Relaxed structures: Pm-3m SmRh(110) on Pnma SrZrO3(001)

3 cells of SmRh(110) on 1 of SrZrO3(001), with [1-11] along [100]; the film is strained by −3.0% and −3.4% in the plane and +3.4% along its normal. The learned potential PET-MAD placed the film on the substrate, for up to three pairs of terminations. DFT then relaxed up to 6 Å on each side of the interface, with the rest of the substrate held and the rest of the film rigid, and the same atoms of each slab alone.

The interface (42 O, 15 Rh, 15 Sm, 14 Sr and 14 Zr atoms), relaxed in r2SCAN+rVV10:
100
Lattice="5.8258 0 0 0 8.203 0 0 0 44.8" pbc="T T F"
O 3.853 0.058 6.774
O 1.856 3.995 6.897
O 0.119 6.17 7.449
Sr 2.794 6.202 7.731
Sr 2.951 2.092 7.823
Zr 5.497 8.143 7.799
Zr 0.204 4.144 7.887
O 5.69 2.047 8.011
O 4.084 4.371 8.973
O 1.447 8.005 9.238
O 4.395 7.757 9.363
O 1.12 4.295 9.633
O 2.854 2.05 10.328
Sr 0.147 2.05 10.722
Zr 2.958 4.105 10.714
Sr 5.743 6.191 10.728
Zr 2.89 8.201 10.728
O 2.907 6.142 11.149
O 4.588 0.313 11.959
O 4.588 3.789 11.959
O 1.675 0.313 12.395
O 1.675 3.789 12.395
O 0.107 6.152 13.202
Zr 0 0 13.622
Sr 3.091 2.051 13.586
Zr 0 4.102 13.622
Sr 2.735 6.152 13.658
O 5.718 2.051 14.043
O 4.151 4.414 14.85
O 4.151 7.89 14.85
O 1.238 4.414 15.286
O 1.238 7.89 15.286
O 2.806 2.051 16.093
Zr 2.913 0 16.513
Sr 0.178 2.051 16.549
Zr 2.913 4.102 16.513
Sr 5.648 6.152 16.477
O 3.02 6.152 16.934
O 4.588 0.313 17.741
O 4.588 3.789 17.741
O 1.675 0.313 18.177
O 1.675 3.789 18.177
O 0.107 6.152 18.984
Zr 0 0 19.404
Sr 3.091 2.051 19.369
Zr 0 4.102 19.404
Sr 2.735 6.152 19.44
O 5.718 2.051 19.825
O 4.151 4.414 20.631
O 4.151 7.89 20.631
O 1.278 7.844 20.982
O 1.228 4.354 21.093
O 2.918 2.048 21.859
Sr 5.661 6.139 22.225
Zr 2.865 0.015 22.287
Sr 0.069 2.069 22.293
Zr 2.906 4.077 22.303
O 2.983 6.148 22.623
O 4.684 3.862 23.448
O 1.309 0.406 23.617
O 4.258 0.224 23.874
O 1.724 3.811 24.028
O 0.098 6.152 24.743
Sr 2.873 6.134 25.043
Zr 5.765 4.135 25.177
Zr 0.109 8.175 25.203
Sr 2.952 2.015 25.363
O 5.784 2.048 25.722
O 3.991 4.262 26.076
O 1.878 8.059 26.135
Sm 0.016 2.045 28.1
Sm 3.893 4.749 28.238
Sm 1.973 7.543 28.277
Rh 0.992 4.743 28.409
Rh 4.874 7.55 28.412
Rh 2.935 2.053 28.698
Sm 0.013 6.143 30.804
Rh 0.987 0.674 30.859
Sm 3.934 0.677 30.871
Sm 1.93 3.418 30.865
Rh 4.875 3.417 30.852
Rh 2.932 6.145 30.913
Sm 0.017 2.046 33.392
Rh 2.93 2.046 33.392
Rh 0.988 4.78 33.392
Sm 3.901 4.78 33.392
Sm 1.959 7.514 33.392
Rh 4.872 7.514 33.392
Sm 3.903 0.676 35.814
Sm 1.961 3.411 35.814
Sm 0.019 6.145 35.814
Rh 0.989 0.68 35.9
Rh 4.873 3.414 35.9
Rh 2.931 6.148 35.9
Rh 2.933 2.047 38.049
Rh 0.992 4.781 38.049
Rh 4.875 7.515 38.049
Sm 0.018 2.042 38.324
Sm 3.901 4.777 38.324
Sm 1.959 7.511 38.324

The strained slab of Pm-3m SmRh(110) alone (15 Rh and 15 Sm atoms), relaxed in r2SCAN+rVV10:
30
Lattice="5.8258 0 0 0 8.203 0 0 0 23.04" pbc="T T F"
Sm 0.013 2.044 6.352
Sm 3.897 4.778 6.352
Sm 1.955 7.512 6.352
Rh 2.925 2.043 6.709
Rh 0.983 4.778 6.709
Rh 4.867 7.512 6.709
Rh 0.984 0.676 8.869
Rh 4.868 3.411 8.869
Rh 2.926 6.145 8.869
Sm 3.897 0.676 8.989
Sm 1.955 3.411 8.989
Sm 0.013 6.145 8.989
Sm 0.014 2.044 11.519
Rh 2.926 2.044 11.519
Rh 0.985 4.778 11.519
Sm 3.897 4.778 11.519
Sm 1.956 7.512 11.519
Rh 4.869 7.512 11.519
Sm 3.9 0.674 13.94
Sm 1.958 3.409 13.94
Sm 0.016 6.143 13.94
Rh 0.985 0.677 14.026
Rh 4.869 3.412 14.026
Rh 2.927 6.146 14.026
Rh 2.93 2.045 16.176
Rh 0.988 4.779 16.176
Rh 4.872 7.513 16.176
Sm 0.014 2.04 16.45
Sm 3.898 4.774 16.45
Sm 1.956 7.509 16.45

The interface (42 O, 15 Rh, 15 Sm, 14 Sr and 14 Zr atoms), relaxed in r2SCAN+rVV10:
100
Lattice="5.8258 0 0 0 8.203 0 0 0 44.8" pbc="T T F"
O 1.919 0.054 6.919
O 1.92 4.051 6.918
O 5.608 6.154 7.422
Sr 3.055 6.155 7.63
Sr 3.083 2.054 7.793
O 5.647 2.052 7.867
Zr 0.242 4.15 7.861
Zr 0.242 8.158 7.861
O 4.127 4.293 9.014
O 4.128 8.012 9.015
O 1.122 4.355 9.615
O 1.123 7.947 9.612
O 2.739 2.052 10.286
Zr 2.95 0.008 10.686
Sr 0.183 2.052 10.747
Zr 2.95 4.094 10.686
Sr 5.63 6.154 10.719
O 3.033 6.153 11.095
O 4.588 0.313 11.938
O 4.588 3.789 11.938
O 1.675 0.313 12.374
O 1.675 3.789 12.374
O 0.107 6.152 13.181
Zr 0 0 13.602
Sr 3.091 2.051 13.566
Zr 0 4.102 13.602
Sr 2.735 6.152 13.637
O 5.718 2.051 14.022
O 4.151 4.414 14.829
O 4.151 7.89 14.829
O 1.238 4.414 15.265
O 1.238 7.89 15.265
O 2.806 2.051 16.072
Zr 2.913 0 16.493
Sr 0.178 2.051 16.528
Zr 2.913 4.102 16.493
Sr 5.648 6.152 16.457
O 3.02 6.152 16.913
O 4.588 0.313 17.72
O 4.588 3.789 17.72
O 1.675 0.313 18.156
O 1.675 3.789 18.156
O 0.107 6.152 18.963
Sr 3.091 2.051 19.348
Zr 0 0 19.384
Zr 0 4.102 19.384
Sr 2.735 6.152 19.419
O 5.718 2.051 19.804
O 4.151 4.414 20.611
O 4.151 7.89 20.611
O 1.245 4.413 21.038
O 1.249 7.885 21.039
O 2.769 2.055 21.848
Sr 5.628 6.131 22.182
Zr 2.902 0.018 22.255
Sr 0.186 2.11 22.293
Zr 2.887 4.093 22.308
O 3.054 6.16 22.64
O 4.649 0.376 23.423
O 4.586 3.751 23.493
O 1.694 0.249 23.964
O 1.6 3.854 23.95
O 0.069 6.156 24.674
Sr 2.619 6.188 25.039
Zr 5.718 8.181 25.089
Zr 5.642 4.163 25.226
Sr 2.935 2.014 25.255
O 0.098 2.055 25.705
O 3.789 4.291 26.046
O 3.983 7.978 26.034
Rh 0.308 4.885 28.023
Sm 0.301 2.054 28.058
Sm 3.02 4.444 28.157
Rh 1.167 7.43 28.207
Sm 4.131 7.494 28.197
Rh 3.161 1.815 28.736
Sm 0.462 5.906 30.644
Rh 5.177 0.45 30.821
Sm 2.22 0.451 30.846
Rh 1.411 3.235 30.806
Sm 4.353 3.185 30.924
Rh 3.378 5.938 30.898
Sm 0.405 1.832 33.352
Rh 3.318 1.832 33.352
Sm 2.347 4.566 33.352
Rh 5.26 4.566 33.352
Rh 1.376 7.3 33.352
Sm 4.289 7.3 33.352
Sm 2.349 0.467 35.774
Sm 4.291 3.201 35.774
Sm 0.407 5.936 35.774
Rh 5.261 0.464 35.86
Rh 1.377 3.198 35.86
Rh 3.319 5.932 35.86
Rh 3.321 1.831 38.009
Rh 5.263 4.565 38.009
Rh 1.379 7.299 38.009
Sm 0.405 1.835 38.284
Sm 2.347 4.57 38.284
Sm 4.289 7.304 38.284
